Relaxed structures: Si0.96875Ge0.03125/Si on Ge(110)

Each layer is strained to the substrate's lattice, and an alloy is one quasirandom cell.

A superlattice of the two layers (Ge2Si126), relaxed in r2SCAN:
128
Lattice="7.9903 0 0 0 11.3 0 0 0 30.2589" pbc="T T T"
Si 1.998 4.253 0.947
Si 5.992 4.253 0.947
Si 0 5.634 0.948
Si 3.995 5.635 0.941
Si 1.998 9.9 0.948
Si 5.992 9.9 0.948
Si 0 11.281 0.945
Si 3.995 11.283 0.949
Si 0 1.428 2.83
Si 3.995 1.427 2.838
Si 1.996 2.807 2.834
Si 5.995 2.807 2.834
Si 0 7.077 2.839
Si 3.995 7.076 2.831
Si 1.997 8.459 2.84
Si 5.993 8.459 2.84
Si 1.994 4.246 4.725
Si 5.996 4.246 4.725
Si 0 5.635 4.73
Si 3.995 5.613 4.7
Si 1.993 9.91 4.726
Si 5.998 9.91 4.726
Si 0 11.295 4.723
Si 3.995 11.286 4.731
Si 0 1.429 6.622
Si 3.995 1.428 6.623
Si 1.998 2.81 6.623
Si 5.993 2.81 6.623
Si 0 7.08 6.622
Ge 3.995 7.083 6.618
Si 1.971 8.483 6.622
Si 6.02 8.483 6.622
Si 1.995 4.248 8.518
Si 5.995 4.248 8.518
Si 0 5.637 8.515
Si 3.995 5.616 8.537
Si 1.993 9.909 8.519
Si 5.997 9.909 8.519
Si 0 11.292 8.519
Si 3.995 11.286 8.515
Si 0 1.43 10.407
Si 3.995 1.427 10.407
Si 1.994 2.806 10.407
Si 5.996 2.806 10.407
Si 0 7.078 10.407
Si 3.995 7.075 10.407
Si 1.997 8.46 10.407
Si 5.993 8.46 10.407
Si 1.995 4.248 12.296
Si 5.995 4.248 12.296
Si 0 5.637 12.299
Si 3.995 5.616 12.278
Si 1.993 9.909 12.295
Si 5.997 9.909 12.295
Si 0 11.292 12.295
Si 3.995 11.286 12.299
Si 0 1.429 14.193
Si 3.995 1.428 14.191
Si 1.998 2.811 14.192
Si 5.993 2.811 14.192
Si 0 7.08 14.192
Ge 3.995 7.083 14.197
Si 1.971 8.483 14.192
Si 6.02 8.483 14.192
Si 1.994 4.247 16.089
Si 5.996 4.247 16.089
Si 0 5.636 16.084
Si 3.995 5.613 16.115
Si 1.993 9.911 16.088
Si 5.998 9.911 16.088
Si 0 11.295 16.091
Si 3.995 11.287 16.083
Si 0 1.429 17.984
Si 3.995 1.427 17.976
Si 1.996 2.807 17.98
Si 5.994 2.807 17.98
Si 0 7.078 17.975
Si 3.995 7.076 17.983
Si 1.997 8.459 17.974
Si 5.993 8.459 17.974
Si 1.998 4.253 19.867
Si 5.992 4.253 19.867
Si 0 5.635 19.866
Si 3.995 5.636 19.873
Si 1.998 9.9 19.866
Si 5.992 9.9 19.866
Si 0 11.281 19.868
Si 3.995 11.283 19.865
Si 0 1.426 21.757
Si 3.995 1.427 21.756
Si 1.997 2.809 21.756
Si 5.993 2.809 21.756
Si 0 7.077 21.757
Si 3.995 7.077 21.761
Si 1.998 8.458 21.757
Si 5.993 8.458 21.757
Si 1.998 4.252 23.647
Si 5.993 4.252 23.647
Si 0 5.633 23.647
Si 3.995 5.633 23.649
Si 1.997 9.902 23.647
Si 5.993 9.902 23.647
Si 0 11.284 23.647
Si 3.995 11.284 23.646
Si 0 1.427 25.536
Si 3.995 1.427 25.536
Si 1.997 2.808 25.536
Si 5.993 2.808 25.536
Si 0 7.077 25.537
Si 3.995 7.077 25.537
Si 1.998 8.459 25.537
Si 5.993 8.459 25.537
Si 1.998 4.251 27.426
Si 5.993 4.251 27.426
Si 0 5.633 27.427
Si 3.995 5.633 27.425
Si 1.997 9.902 27.426
Si 5.993 9.902 27.426
Si 0 11.284 27.426
Si 3.995 11.284 27.427
Si 0 1.426 29.316
Si 3.995 1.427 29.317
Si 1.997 2.808 29.317
Si 5.993 2.808 29.317
Si 0 7.077 29.317
Si 3.995 7.077 29.312
Si 1.998 8.458 29.316
Si 5.992 8.458 29.316
